Relaxed surfaces of Co2PdS4 (Fd-3m)

Miller indices refer to the conventional cell with roughly a = 9.5 Å. A slab's termination, or an adsorbate's site, needn't be the most stable one. Unless it was free, the lattice is the bulk crystal's, which may come from another functional.

A (100) slab (16 Co, 8 Pd and 32 S atoms), relaxed in RPBE with the first 26 atoms held:
56
Lattice="6.8392 0 0 0 13.6784 0 0 0 23.9521" pbc="T T F"
S 1.493 1.71 10.614
S 5.346 1.71 10.614
S 1.493 8.549 10.614
S 5.346 8.549 10.614
Co 0 0 10.767
Co 0 3.42 10.767
Co 0 6.839 10.767
Co 0 10.259 10.767
S 1.493 5.129 10.92
S 5.346 5.129 10.92
S 1.493 11.969 10.92
S 5.346 11.969 10.92
Pd 3.42 1.71 11.976
Pd 3.42 8.549 11.976
S 0 3.636 13.032
S 0 6.623 13.032
S 0 10.475 13.032
S 0 13.462 13.032
Co 1.71 5.129 13.185
Co 5.129 5.129 13.185
Co 1.71 11.969 13.185
Co 5.129 11.969 13.185
S 3.42 3.636 13.338
S 3.42 6.623 13.338
S 3.42 10.475 13.338
S 3.42 13.462 13.338
Pd 0 5.129 7.251
S 3.42 0.3 8.254
S 3.42 3.111 8.256
S 3.42 7.148 8.256
S 3.42 9.958 8.254
S 0 0.243 8.435
S 0 3.195 8.426
S 0 7.064 8.426
S 0 10.015 8.435
Co 1.723 1.713 8.502
Co 5.116 1.713 8.502
Co 1.723 8.546 8.502
Co 5.116 8.546 8.502
Pd 3.42 5.129 9.426
Pd 3.42 11.969 9.44
Pd 0 1.703 14.52
Pd 0 8.556 14.52
Co 3.42 10.284 15.441
Co 3.42 13.653 15.441
Co 3.42 3.374 15.459
S 1.945 5.129 15.521
S 4.894 5.129 15.521
Co 3.42 6.885 15.459
S 1.929 11.969 15.52
S 4.91 11.969 15.52
S 2.014 1.692 15.704
S 4.825 1.692 15.704
S 2.014 8.566 15.704
S 4.825 8.566 15.704
Pd 0 5.129 16.69

A (100) slab with H added as an adsorbate (16 Co, 1 H, 8 Pd and 32 S atoms), relaxed in RPBE with the first 41 atoms held:
57
Lattice="6.8392 0 0 0 13.6784 0 0 0 23.9521" pbc="T T F"
Pd 0 5.129 6.001
S 3.42 0.3 7.004
S 3.42 3.111 7.006
S 3.42 7.148 7.006
S 3.42 9.958 7.004
S 0 0.243 7.185
S 0 3.195 7.176
S 0 7.064 7.176
S 0 10.015 7.185
Co 1.723 1.713 7.252
Co 5.116 1.713 7.252
Co 1.723 8.546 7.252
Co 5.116 8.546 7.252
Pd 3.42 5.129 8.176
Pd 3.42 11.969 8.19
S 1.493 1.71 9.364
S 5.346 1.71 9.364
S 1.493 8.549 9.364
S 5.346 8.549 9.364
Co 0 0 9.517
Co 0 3.42 9.517
Co 0 6.839 9.517
Co 0 10.259 9.517
S 1.493 5.129 9.67
S 5.346 5.129 9.67
S 1.493 11.969 9.67
S 5.346 11.969 9.67
Pd 3.42 1.71 10.726
Pd 3.42 8.549 10.726
S 0 3.636 11.782
S 0 6.623 11.782
S 0 10.475 11.782
S 0 13.462 11.782
Co 1.71 5.129 11.935
Co 5.129 5.129 11.935
Co 1.71 11.969 11.935
Co 5.129 11.969 11.935
S 3.42 3.636 12.088
S 3.42 6.623 12.088
S 3.42 10.475 12.088
S 3.42 13.462 12.088
Pd 6.735 1.713 13.186
Pd 0.011 8.544 13.272
S 4.92 5.19 14.245
Co 3.428 6.893 14.209
Co 3.43 10.309 14.204
Co 3.458 13.65 14.221
Co 3.471 3.419 14.25
S 1.916 5.219 14.266
S 1.946 11.986 14.29
S 4.92 11.993 14.262
S 1.956 1.727 14.458
S 2.019 8.58 14.51
S 4.845 8.578 14.512
S 4.828 1.718 14.583
Pd 6.824 6.306 15.041
H 1.649 1.717 15.786

A (100) slab with H added as an adsorbate (16 Co, 1 H, 8 Pd and 32 S atoms), relaxed in RPBE with the first 41 atoms held:
57
Lattice="6.8392 0 0 0 13.6784 0 0 0 23.9521" pbc="T T F"
Pd 0 5.129 6.012
S 2.014 1.692 6.998
S 4.825 1.692 6.998
S 2.014 8.566 6.998
S 4.825 8.566 6.998
Co 3.42 3.374 7.243
S 1.945 5.129 7.181
S 4.894 5.129 7.181
Co 3.42 6.885 7.243
S 1.929 11.969 7.182
S 4.91 11.969 7.182
Co 3.42 10.284 7.261
Co 3.42 13.653 7.261
Pd 0 1.703 8.182
Pd 0 8.556 8.182
S 3.42 3.636 9.364
S 3.42 6.623 9.364
S 3.42 10.475 9.364
S 3.42 13.462 9.364
Co 1.71 5.129 9.517
Co 5.129 5.129 9.517
Co 1.71 11.969 9.517
Co 5.129 11.969 9.517
S 0 3.636 9.67
S 0 6.623 9.67
S 0 10.475 9.67
S 0 13.462 9.67
Pd 3.42 1.71 10.726
Pd 3.42 8.549 10.726
S 1.493 5.129 11.782
S 5.346 5.129 11.782
S 1.493 11.969 11.782
S 5.346 11.969 11.782
Co 0 0 11.935
Co 0 3.42 11.935
Co 0 6.839 11.935
Co 0 10.259 11.935
S 1.493 1.71 12.088
S 5.346 1.71 12.088
S 1.493 8.549 12.088
S 5.346 8.549 12.088
Pd 3.42 5.03 13.184
Pd 3.42 11.975 13.259
Co 1.724 1.705 14.204
Co 5.115 1.705 14.204
Co 1.697 8.592 14.225
Co 5.142 8.592 14.225
S 0 0.235 14.269
S 0 3.183 14.282
S 0 7.096 14.326
S 0 10.044 14.253
S 3.42 0.296 14.446
S 3.42 7.114 14.427
S 3.42 3.092 14.523
S 3.42 9.986 14.49
Pd 0 5.129 15.443
H 3.42 6.751 15.742

A (100) slab with H added as an adsorbate (16 Co, 1 H, 8 Pd and 32 S atoms), relaxed in RPBE with the first 41 atoms held:
57
Lattice="6.8392 0 0 0 13.6784 0 0 0 23.9521" pbc="T T F"
Pd 0 5.129 6.001
S 3.42 0.3 7.004
S 3.42 3.111 7.006
S 3.42 7.148 7.006
S 3.42 9.958 7.004
S 0 0.243 7.185
S 0 3.195 7.176
S 0 7.064 7.176
S 0 10.015 7.185
Co 1.723 1.713 7.252
Co 5.116 1.713 7.252
Co 1.723 8.546 7.252
Co 5.116 8.546 7.252
Pd 3.42 5.129 8.176
Pd 3.42 11.969 8.19
S 1.493 1.71 9.364
S 5.346 1.71 9.364
S 1.493 8.549 9.364
S 5.346 8.549 9.364
Co 0 0 9.517
Co 0 3.42 9.517
Co 0 6.839 9.517
Co 0 10.259 9.517
S 1.493 5.129 9.67
S 5.346 5.129 9.67
S 1.493 11.969 9.67
S 5.346 11.969 9.67
Pd 3.42 1.71 10.726
Pd 3.42 8.549 10.726
S 0 3.636 11.782
S 0 6.623 11.782
S 0 10.475 11.782
S 0 13.462 11.782
Co 1.71 5.129 11.935
Co 5.129 5.129 11.935
Co 1.71 11.969 11.935
Co 5.129 11.969 11.935
S 3.42 3.636 12.088
S 3.42 6.623 12.088
S 3.42 10.475 12.088
S 3.42 13.462 12.088
Pd 6.833 1.727 13.251
Pd 6.833 8.532 13.251
Co 3.389 0.042 14.224
Co 3.432 3.384 14.21
Co 3.432 6.875 14.21
Co 3.389 10.217 14.224
S 1.954 5.129 14.273
S 4.911 5.129 14.274
S 1.916 11.969 14.275
S 4.867 11.969 14.286
S 4.815 1.68 14.425
S 4.815 8.579 14.425
S 1.997 1.733 14.463
S 1.997 8.526 14.463
H 0.648 11.969 14.809
Pd 0.012 5.129 15.454

A (100) slab (16 Co, 8 Pd and 32 S atoms), relaxed in RPBE with the first 41 atoms held:
56
Lattice="6.8392 0 0 0 13.6784 0 0 0 23.9521" pbc="T T F"
Pd 0 5.129 6.001
S 3.42 0.3 7.004
S 3.42 3.111 7.006
S 3.42 7.148 7.006
S 3.42 9.958 7.004
S 0 0.243 7.185
S 0 3.195 7.176
S 0 7.064 7.176
S 0 10.015 7.185
Co 1.723 1.713 7.252
Co 5.116 1.713 7.252
Co 1.723 8.546 7.252
Co 5.116 8.546 7.252
Pd 3.42 5.129 8.176
Pd 3.42 11.969 8.19
S 1.493 1.71 9.364
S 5.346 1.71 9.364
S 1.493 8.549 9.364
S 5.346 8.549 9.364
Co 0 0 9.517
Co 0 3.42 9.517
Co 0 6.839 9.517
Co 0 10.259 9.517
S 1.493 5.129 9.67
S 5.346 5.129 9.67
S 1.493 11.969 9.67
S 5.346 11.969 9.67
Pd 3.42 1.71 10.726
Pd 3.42 8.549 10.726
S 0 3.636 11.782
S 0 6.623 11.782
S 0 10.475 11.782
S 0 13.462 11.782
Co 1.71 5.129 11.935
Co 5.129 5.129 11.935
Co 1.71 11.969 11.935
Co 5.129 11.969 11.935
S 3.42 3.636 12.088
S 3.42 6.623 12.088
S 3.42 10.475 12.088
S 3.42 13.462 12.088
Pd 0.002 1.709 13.27
Pd 0.002 8.559 13.259
Co 3.421 3.377 14.216
Co 3.421 6.885 14.208
Co 3.42 10.308 14.204
Co 3.421 13.673 14.196
S 1.91 5.209 14.256
S 4.932 5.209 14.26
S 1.933 11.987 14.269
S 4.907 11.986 14.27
S 2.013 1.714 14.45
S 4.829 1.714 14.452
S 2.002 8.568 14.515
S 4.837 8.57 14.511
Pd 0.003 6.358 15.019

A (311) slab (24 Co, 12 Pd and 48 S atoms), relaxed in RPBE:
84
Lattice="11.8458 0 0 3.9486 13.096 0 0 0 23.0287" pbc="T T F"
S 8.295 12.948 7.33
S 5.165 1.716 7.621
S 7.417 8.369 7.588
S 11.138 1.982 7.892
S 6.126 5.596 7.878
S 13.143 8.57 7.858
S 12.02 5.31 8.031
S 13.934 11.884 8.127
Pd 8.981 2.619 8.352
Pd 10.98 9.206 8.385
Pd 5.008 3.778 8.746
Co 7.991 6.486 8.715
Co 13.775 6.575 8.672
Co 5.821 7.514 8.697
Co 11.732 0.059 8.838
Co 12.731 3.271 8.753
Co 14.709 9.89 8.785
Co 9.939 13.093 8.763
S 3.722 7.857 9.037
Pd 6.72 10.076 8.981
S 1.689 1.264 9.129
S 2.719 4.523 9.188
S 9.004 4.663 9.424
S 4.673 11.121 9.401
S 7.844 0.961 9.509
S 9.837 7.518 9.466
S 10.866 11.226 9.501
Co 10.946 5.633 10.092
Co 12.862 12.173 10.195
S 12.878 6.611 10.629
S 11.977 3.752 10.713
S 7.148 6.83 10.726
S 13.928 10.298 10.75
S 10.818 0.079 10.793
S 5.211 0.187 10.784
S 6.068 3.523 10.889
Pd 2.997 0.867 11.017
S 7.997 10.074 11.01
Pd 4.916 7.492 11.112
Co 2.009 4.756 11.44
Co 7.898 4.764 11.436
Co 6.91 1.488 11.514
Co 8.884 8.036 11.514
Co 3.913 11.316 11.588
Co 9.871 11.308 11.592
Pd 12.852 8.58 11.916
Pd 10.823 2.11 12.012
S 9.772 5.998 12.018
S 11.701 12.549 12.139
S 8.609 2.789 12.244
S 3.002 2.897 12.236
S 3.841 5.774 12.279
S 10.621 9.242 12.303
S 5.791 12.321 12.316
S 4.891 9.461 12.399
Co 4.907 3.899 12.834
Co 6.823 10.439 12.937
S 5.976 2.016 13.52
S 6.903 4.847 13.528
S 13.096 4.951 13.628
S 7.932 8.554 13.562
S 8.765 11.41 13.605
S 15.05 11.549 13.841
S 12.131 1.713 13.9
Pd 11.049 5.997 14.048
S 14.047 8.215 13.991
Co 2.088 2.918 14.191
Co 3.06 6.183 14.244
Co 7.83 2.979 14.266
Co 11.948 8.559 14.332
Co 9.778 9.586 14.314
Pd 12.761 12.295 14.283
Co 5.038 12.801 14.276
Co 3.994 9.497 14.356
Pd 6.789 6.866 14.644
Pd 4.839 0.357 14.676
S 3.834 4.189 14.902
S 5.749 10.762 14.998
S 2.682 0.994 15.137
S 4.626 7.502 15.171
S 11.643 10.476 15.15
S 8.655 1.261 15.408
S 10.351 7.703 15.441
S 9.474 3.124 15.699

A (311) slab with H added as an adsorbate (24 Co, 1 H, 12 Pd and 48 S atoms), relaxed in RPBE with the first 55 atoms held:
85
Lattice="11.8458 0 0 3.9486 13.096 0 0 0 23.0287" pbc="T T F"
S 8.295 12.948 6.08
S 7.417 8.369 6.338
S 5.165 1.716 6.371
S 11.138 1.982 6.642
S 6.126 5.596 6.628
S 13.143 8.57 6.608
S 12.02 5.31 6.781
S 13.934 11.884 6.877
Pd 8.981 2.619 7.102
Pd 10.98 9.206 7.135
Co 13.775 6.575 7.422
Co 5.821 7.514 7.447
Co 12.731 3.271 7.503
Pd 5.008 3.778 7.496
Co 7.991 6.486 7.465
Co 14.709 9.89 7.535
Co 9.939 13.093 7.513
Co 11.732 0.059 7.588
Pd 6.72 10.076 7.731
S 3.722 7.857 7.787
S 1.689 1.264 7.879
S 2.719 4.523 7.938
S 9.004 4.663 8.174
S 9.837 7.518 8.216
S 4.673 11.121 8.151
S 7.844 0.961 8.259
S 10.866 11.226 8.251
Co 10.946 5.633 8.842
Co 12.862 12.173 8.945
S 12.878 6.611 9.379
S 10.818 0.079 9.543
S 5.211 0.187 9.534
S 11.977 3.752 9.463
S 7.148 6.83 9.476
S 13.928 10.298 9.5
S 6.068 3.523 9.639
Pd 2.997 0.867 9.767
S 7.997 10.074 9.76
Pd 4.916 7.492 9.862
Co 2.009 4.756 10.19
Co 7.898 4.764 10.186
Co 6.91 1.488 10.264
Co 8.884 8.036 10.264
Co 3.913 11.316 10.338
Co 9.871 11.308 10.342
Pd 12.852 8.58 10.666
Pd 10.823 2.11 10.762
S 9.772 5.998 10.768
S 11.701 12.549 10.889
S 8.609 2.789 10.994
S 3.002 2.897 10.986
S 3.841 5.774 11.029
S 10.621 9.242 11.053
S 4.891 9.461 11.149
S 5.791 12.321 11.066
Co 4.915 3.902 11.584
Co 6.822 10.437 11.685
S 6.034 2.056 12.309
S 6.862 4.857 12.266
S 7.933 8.56 12.308
S 13.075 4.941 12.391
S 8.761 11.416 12.36
S 15 11.512 12.576
S 12.123 1.712 12.675
S 14.028 8.186 12.718
Co 2.093 2.907 12.939
Pd 10.918 5.892 12.904
Co 7.944 3.023 13.043
Co 3.047 6.169 13.001
Pd 12.739 12.292 13.029
Co 5.013 12.791 13.009
Co 11.938 8.573 13.051
Co 3.968 9.483 13.101
Co 9.765 9.583 13.075
Pd 4.859 0.375 13.414
Pd 6.745 6.89 13.362
S 3.834 4.177 13.651
S 5.723 10.756 13.732
S 2.678 0.965 13.856
S 8.684 1.248 13.939
S 4.595 7.497 13.936
S 11.616 10.472 13.946
S 9.55 4.23 14.165
S 10.403 7.726 14.216
H 8.724 5.157 14.719

A (311) slab with H added as an adsorbate (24 Co, 1 H, 12 Pd and 48 S atoms), relaxed in RPBE with the first 55 atoms held:
85
Lattice="11.8458 0 0 3.9486 13.096 0 0 0 23.0287" pbc="T T F"
S 8.295 12.948 6.08
S 7.417 8.369 6.338
S 5.165 1.716 6.371
S 11.138 1.982 6.642
S 6.126 5.596 6.628
S 13.143 8.57 6.608
S 12.02 5.31 6.781
S 13.934 11.884 6.877
Pd 8.981 2.619 7.102
Pd 10.98 9.206 7.135
Co 13.775 6.575 7.422
Co 5.821 7.514 7.447
Co 12.731 3.271 7.503
Pd 5.008 3.778 7.496
Co 7.991 6.486 7.465
Co 14.709 9.89 7.535
Co 9.939 13.093 7.513
Co 11.732 0.059 7.588
Pd 6.72 10.076 7.731
S 3.722 7.857 7.787
S 1.689 1.264 7.879
S 2.719 4.523 7.938
S 9.004 4.663 8.174
S 9.837 7.518 8.216
S 4.673 11.121 8.151
S 7.844 0.961 8.259
S 10.866 11.226 8.251
Co 10.946 5.633 8.842
Co 12.862 12.173 8.945
S 12.878 6.611 9.379
S 10.818 0.079 9.543
S 5.211 0.187 9.534
S 11.977 3.752 9.463
S 7.148 6.83 9.476
S 13.928 10.298 9.5
S 6.068 3.523 9.639
Pd 2.997 0.867 9.767
S 7.997 10.074 9.76
Pd 4.916 7.492 9.862
Co 2.009 4.756 10.19
Co 7.898 4.764 10.186
Co 6.91 1.488 10.264
Co 8.884 8.036 10.264
Co 3.913 11.316 10.338
Co 9.871 11.308 10.342
Pd 12.852 8.58 10.666
Pd 10.823 2.11 10.762
S 9.772 5.998 10.768
S 11.701 12.549 10.889
S 8.609 2.789 10.994
S 3.002 2.897 10.986
S 3.841 5.774 11.029
S 10.621 9.242 11.053
S 4.891 9.461 11.149
S 5.791 12.321 11.066
Co 4.908 3.913 11.59
Co 6.816 10.429 11.695
S 5.974 2.019 12.271
S 6.937 4.837 12.277
S 7.953 8.547 12.306
S 13.098 4.949 12.363
S 8.763 11.407 12.356
S 15.048 11.554 12.572
S 12.122 1.713 12.654
Pd 11.059 6.007 12.795
S 14.04 8.224 12.755
Co 2.083 2.912 12.942
Co 7.836 2.966 13.014
Co 3.012 6.157 13.007
Pd 12.756 12.293 13.025
Co 5.038 12.808 13.026
Co 11.943 8.558 13.092
Co 3.975 9.553 13.121
Co 9.779 9.582 13.062
Pd 4.834 0.359 13.422
Pd 6.884 6.834 13.396
S 3.814 4.185 13.664
S 5.741 10.777 13.767
S 2.678 0.996 13.895
S 4.691 7.484 13.938
S 11.64 10.478 13.905
S 8.626 1.248 14.186
S 10.348 7.701 14.201
S 9.494 3.097 14.436
H 4.407 7.496 15.273

A (311) slab (24 Co, 12 Pd and 48 S atoms), relaxed in RPBE with the first 55 atoms held:
84
Lattice="11.8458 0 0 3.9486 13.096 0 0 0 23.0287" pbc="T T F"
S 8.295 12.948 6.08
S 7.417 8.369 6.338
S 5.165 1.716 6.371
S 11.138 1.982 6.642
S 6.126 5.596 6.628
S 13.143 8.57 6.608
S 12.02 5.31 6.781
S 13.934 11.884 6.877
Pd 8.981 2.619 7.102
Pd 10.98 9.206 7.135
Co 13.775 6.575 7.422
Co 5.821 7.514 7.447
Co 12.731 3.271 7.503
Pd 5.008 3.778 7.496
Co 7.991 6.486 7.465
Co 14.709 9.89 7.535
Co 9.939 13.093 7.513
Co 11.732 0.059 7.588
Pd 6.72 10.076 7.731
S 3.722 7.857 7.787
S 1.689 1.264 7.879
S 2.719 4.523 7.938
S 9.004 4.663 8.174
S 9.837 7.518 8.216
S 4.673 11.121 8.151
S 7.844 0.961 8.259
S 10.866 11.226 8.251
Co 10.946 5.633 8.842
Co 12.862 12.173 8.945
S 12.878 6.611 9.379
S 10.818 0.079 9.543
S 5.211 0.187 9.534
S 11.977 3.752 9.463
S 7.148 6.83 9.476
S 13.928 10.298 9.5
S 6.068 3.523 9.639
Pd 2.997 0.867 9.767
S 7.997 10.074 9.76
Pd 4.916 7.492 9.862
Co 2.009 4.756 10.19
Co 7.898 4.764 10.186
Co 6.91 1.488 10.264
Co 8.884 8.036 10.264
Co 3.913 11.316 10.338
Co 9.871 11.308 10.342
Pd 12.852 8.58 10.666
Pd 10.823 2.11 10.762
S 9.772 5.998 10.768
S 11.701 12.549 10.889
S 8.609 2.789 10.994
S 3.002 2.897 10.986
S 3.841 5.774 11.029
S 10.621 9.242 11.053
S 4.891 9.461 11.149
S 5.791 12.321 11.066
Co 4.88 3.89 11.594
Co 6.829 10.416 11.699
S 6.798 4.838 12.138
S 6.032 2.05 12.328
S 13.078 5.017 12.433
S 7.939 8.519 12.356
S 8.776 11.377 12.362
S 15.026 11.53 12.595
S 12.109 1.735 12.707
S 14.102 8.228 12.711
Co 2.096 2.937 12.937
Co 7.924 3.152 13.041
Pd 10.744 5.756 12.956
Co 3.1 6.196 13.01
Co 5.03 12.808 13.01
Co 12.061 8.77 13.061
Co 4.049 9.488 13.113
Co 9.787 9.522 13.093
Pd 12.716 12.405 13.069
Pd 4.872 0.35 13.405
Pd 6.978 6.622 13.582
S 3.839 4.192 13.658
S 2.7 0.994 13.821
S 4.784 7.469 13.85
S 5.769 10.785 13.756
S 8.792 1.424 13.91
S 8.777 5.027 14.043
S 11.583 10.595 13.993
S 10.647 7.748 14.202
